Relaxed structures: P3221 SiO2(10-11) on P3121 GeO2(01-11)

1 cell of SiO2(10-11) on 1 of GeO2(01-11), with [1-210] along [2-1-10]; the film is strained by +3.5% and +1.1% in the plane and −0.3% along its normal. The learned potential PET-MAD placed the film on the substrate, for up to three pairs of terminations. DFT then relaxed up to 6 Å on each side of the interface, with the rest of the substrate held and the rest of the film rigid, and the same atoms of each slab alone.

The interface (18 Ge, 72 O and 18 Si atoms), relaxed in r2SCAN+rVV10:
108
Lattice="4.9275 0 0 2.4637 7.081 0 0 0 56" pbc="T T F"
O 1.922 3.822 7.168
Ge 1.347 3.501 8.684
O 4.547 3.68 9.038
O 1.713 1.775 9.227
O 2.029 4.395 10.101
Ge 3.739 4.542 10.28
Ge 1.084 0.762 10.402
O 4.21 6.26 10.412
O 4.343 1.021 10.817
O 4.205 3.881 11.864
Ge 3.634 0.478 12.304
O 1.928 1.11 12.271
O 6.314 5.869 12.444
Ge 5.172 4.695 13.043
O 4.369 1.251 13.679
Ge 1.1 1.782 13.786
O 1.296 3.524 13.795
O 4.19 5.61 14.158
O 1.726 1.236 15.32
O 3.76 3.322 15.683
Ge 3.564 5.064 15.692
O 6.833 5.595 15.799
Ge 2.727 2.137 16.442
O 4.369 5.761 17.084
O 3.76 0.952 17.201
Ge 6.027 6.292 17.192
O 1.726 3.039 17.564
O 6.654 5.745 18.726
O 1.296 0.75 19.089
Ge 1.1 2.492 19.097
O 4.369 3.023 19.205
Ge 2.727 6.647 19.847
O 1.905 3.189 20.49
Ge 3.564 3.72 20.597
O 3.76 5.462 20.606
O 4.19 0.467 20.969
O 4.19 3.173 22.131
O 6.223 5.26 22.494
Ge 6.027 7.001 22.503
O 1.905 0.451 22.61
Ge 5.194 4.071 23.247
O 4.37 0.618 23.893
Ge 1.1 1.149 23.997
O 1.291 2.887 24.012
O 4.203 4.949 24.396
O 1.728 0.604 25.528
Ge 3.593 4.422 25.938
O 3.748 2.684 25.996
O 1.922 4.894 26.056
Ge 2.719 1.462 26.681
O 4.399 5.156 27.312
O 3.812 0.304 27.378
Ge 6.065 5.659 27.415
O 1.706 2.114 27.934
O 6.726 5.197 28.941
Si 1.22 1.69 29.421
O 1.151 0.066 29.588
O 4.689 2.354 29.623
Si 2.745 5.862 30.079
O 2.233 2.337 30.518
O 3.686 4.634 30.569
Si 3.693 3.013 30.711
O 6.729 6.372 31.292
O 4.225 2.67 32.196
Si 6.175 6.037 32.766
O 4.715 6.717 32.939
O 6.105 4.426 32.959
Si 5.183 3.167 33.394
O 1.172 1.905 33.837
O 7.176 6.692 33.864
Si 1.242 0.293 34.022
O 4.246 3.671 34.612
O 4.245 7.047 35.509
Si 3.695 3.342 36.089
O 3.648 1.727 36.268
O 2.225 4 36.253
Si 2.729 0.47 36.716
O 4.689 4.016 37.179
O 6.108 6.29 37.163
Si 6.158 4.676 37.343
O 1.783 0.974 37.923
O 1.782 4.351 38.821
Si 1.231 0.645 39.4
O 4.688 1.303 39.564
O 3.648 6.112 39.579
Si 2.729 4.854 40.027
O 2.226 1.32 40.49
O 3.644 3.594 40.475
Si 3.695 1.98 40.655
O 6.71 5.359 41.235
O 4.245 1.655 42.132
Si 6.158 5.03 42.712
O 6.112 3.416 42.891
O 4.662 5.644 42.86
Si 5.199 2.152 43.33
O 1.214 0.881 43.706
O 2.173 5.744 43.881
Si 3.694 6.378 43.919
O 4.266 2.57 44.557
O 4.331 6.062 45.395
Si 3.776 2.262 46.071
Si 5.721 6.237 46.145
O 3.876 0.59 46.224
O 2.247 2.714 46.164
O 6.302 5.06 46.951
O 4.768 2.936 47.106
Si 1.386 3.385 47.433
O 1.99 3.179 48.819

The strained slab of P3221 SiO2(10-11) alone (36 O and 18 Si atoms), relaxed in r2SCAN+rVV10:
54
Lattice="4.9275 0 0 2.4637 7.081 0 0 0 34.56" pbc="T T F"
O 2.262 1.733 6.968
Si 1.623 2.192 8.256
O 5.052 2.878 8.399
O 2.484 3.231 9.272
O 1.473 0.864 9.396
Si 4.042 3.495 9.433
O 4.248 5.162 9.55
Si 3.544 6.536 9.86
O 6.934 6.407 10.346
O 4.434 2.952 10.953
Si 6.172 6.133 11.732
O 4.561 6.702 11.738
O 6.196 4.584 12.102
Si 5.254 3.274 12.265
O 1.244 1.998 12.726
O 7.039 6.956 12.84
Si 1.177 0.409 12.939
O 4.242 3.669 13.466
O 4.241 7.045 14.364
Si 3.69 3.34 14.943
O 3.643 1.725 15.122
O 2.22 3.998 15.107
Si 2.724 0.468 15.57
O 4.685 4.014 16.033
O 6.103 6.288 16.017
Si 6.154 4.675 16.198
O 1.778 0.972 16.778
O 1.777 4.349 17.675
Si 1.226 0.643 18.254
O 4.684 1.301 18.418
O 3.643 6.11 18.433
Si 2.724 4.852 18.882
O 2.221 1.318 19.345
O 3.64 3.592 19.329
Si 3.69 1.978 19.509
O 6.705 5.357 20.089
O 4.241 1.653 20.986
Si 6.154 5.028 21.566
O 6.107 3.414 21.745
O 4.657 5.642 21.714
Si 5.194 2.15 22.185
O 1.21 0.879 22.56
O 2.168 5.742 22.735
Si 3.69 6.376 22.774
O 4.262 2.568 23.411
O 4.326 6.06 24.25
Si 3.772 2.26 24.925
O 2.242 2.712 25.018
Si 5.716 6.235 24.999
O 3.871 0.588 25.079
O 6.297 5.058 25.805
O 4.764 2.934 25.96
Si 1.381 3.383 26.287
O 1.985 3.177 27.673

The interface (18 Ge, 72 O and 18 Si atoms), relaxed in r2SCAN+rVV10:
108
Lattice="4.9275 0 0 2.4637 7.081 0 0 0 53.76" pbc="T T F"
O 1.922 3.822 6.529
Ge 1.347 3.501 8.044
O 4.547 3.68 8.399
O 1.713 1.775 8.588
O 2.029 4.395 9.462
Ge 3.739 4.542 9.641
Ge 1.084 0.762 9.763
O 4.21 6.26 9.773
O 4.343 1.021 10.178
O 4.205 3.881 11.225
O 1.928 1.11 11.632
Ge 3.634 0.478 11.665
O 6.314 5.869 11.805
Ge 5.172 4.695 12.404
O 4.369 1.251 13.04
Ge 1.1 1.782 13.147
O 1.296 3.524 13.156
O 4.19 5.61 13.519
O 1.726 1.236 14.681
O 3.76 3.322 15.044
Ge 3.564 5.064 15.053
O 6.833 5.595 15.16
Ge 2.727 2.137 15.803
O 4.369 5.761 16.445
O 3.76 0.952 16.561
Ge 6.027 6.292 16.553
O 1.726 3.039 16.924
O 6.654 5.745 18.087
O 1.296 0.75 18.449
Ge 1.1 2.492 18.458
O 4.369 3.023 18.566
Ge 2.727 6.647 19.208
O 1.905 3.189 19.851
Ge 3.564 3.72 19.958
O 3.76 5.462 19.967
O 4.19 0.467 20.33
O 4.19 3.173 21.492
O 6.223 5.26 21.855
Ge 6.027 7.001 21.864
O 1.905 0.451 21.971
Ge 5.213 4.058 22.591
O 4.358 0.659 23.238
O 1.319 2.883 23.343
Ge 1.101 1.151 23.375
O 4.124 4.878 23.666
O 1.561 0.725 25.003
O 1.771 5.07 24.978
Ge 3.391 4.466 25.18
O 3.466 2.795 25.646
Ge 2.54 1.459 26.262
O 4.259 5.358 26.412
Ge 5.954 5.704 26.423
O 3.799 0.312 26.609
O 1.885 4.862 27.672
O 1.724 1.696 27.786
Si 2.608 5.396 29.025
O 4.117 4.83 29.11
O 2.643 7.009 29.088
Si 1.111 1.246 29.227
O 5.168 2.506 29.757
Si 5.116 4.078 30.141
O 1.664 4.759 30.184
O 2.211 0.884 30.372
O 4.483 4.302 31.588
Si 2.536 0.988 31.961
O 3.928 0.218 32.225
O 2.604 2.561 32.34
Si 3.516 3.819 32.772
O 1.458 0.279 32.936
O 2.588 5.068 33.21
Si 2.504 6.687 33.301
O 4.53 3.339 33.927
O 6.995 7.043 34.825
Si 5.082 3.668 35.404
O 1.624 3.01 35.568
O 5.128 5.282 35.583
Si 6.048 6.54 36.031
O 2.668 0.719 36.479
O 4.087 2.994 36.494
Si 2.618 2.333 36.659
O 6.994 6.035 37.239
O 2.067 2.659 38.136
Si 2.618 6.364 38.716
O 5.128 0.898 38.895
O 4.088 5.706 38.88
Si 1.12 2.155 39.343
O 5.132 3.416 39.79
O 6.551 5.69 39.806
Si 5.082 5.029 39.97
O 2.066 1.65 40.55
O 4.531 5.355 41.448
Si 2.618 1.979 42.027
O 4.079 1.311 42.201
O 2.664 3.594 42.206
Si 3.579 4.86 42.643
O 1.608 1.342 43.128
O 2.691 6.122 43.126
Si 5.071 0.662 43.318
O 4.506 4.303 43.86
O 4.503 1.019 44.778
Si 5.118 4.657 45.306
O 1.593 3.814 45.483
O 5.27 6.216 45.487
Si 3.844 0.273 46.123
Si 2.81 3.055 46.108
O 4.109 3.908 46.376
O 2.74 1.556 46.502
O 7.249 6.848 47.213

The strained slab of P3221 SiO2(10-11) alone (36 O and 18 Si atoms), relaxed in r2SCAN+rVV10:
54
Lattice="4.9275 0 0 2.4637 7.081 0 0 0 33.6" pbc="T T F"
O 2.352 1.916 7.341
O 0.315 0.054 7.95
O 4.088 4.756 8.097
Si 2.8 5.631 8.319
Si 1.381 1.353 8.372
O 6.502 4.883 8.942
O 5.247 2.465 9.019
Si 5.11 4.028 9.161
O 2.011 0.592 9.725
O 4.534 4.398 10.622
Si 2.596 0.962 11.169
O 2.696 2.585 11.349
O 4.055 0.276 11.362
Si 3.594 3.842 11.829
O 1.602 0.332 12.297
O 2.675 5.108 12.253
Si 2.609 6.726 12.453
O 4.53 3.337 13.04
O 6.995 7.042 13.937
Si 5.082 3.666 14.516
O 1.624 3.008 14.68
O 5.128 5.281 14.695
Si 6.048 6.538 15.143
O 2.669 0.718 15.591
O 4.087 2.992 15.607
Si 2.618 2.331 15.771
O 6.994 6.034 16.351
O 2.067 2.657 17.248
Si 2.618 6.363 17.828
O 5.128 0.896 18.007
O 4.088 5.704 17.992
Si 1.12 2.153 18.455
O 5.132 3.414 18.902
O 6.551 5.688 18.918
Si 5.082 5.027 19.082
O 2.066 1.649 19.663
O 4.531 5.353 20.56
Si 2.618 1.978 21.139
O 4.08 1.309 21.313
O 2.665 3.592 21.318
Si 3.579 4.858 21.755
O 1.608 1.341 22.24
O 2.691 6.12 22.238
Si 5.072 0.661 22.43
O 4.506 4.302 22.972
O 4.503 1.017 23.89
Si 5.119 4.656 24.418
O 1.593 3.812 24.595
O 5.271 6.215 24.599
Si 3.844 0.272 25.235
Si 2.811 3.054 25.221
O 4.109 3.906 25.488
O 2.74 1.554 25.614
O 7.249 6.846 26.325
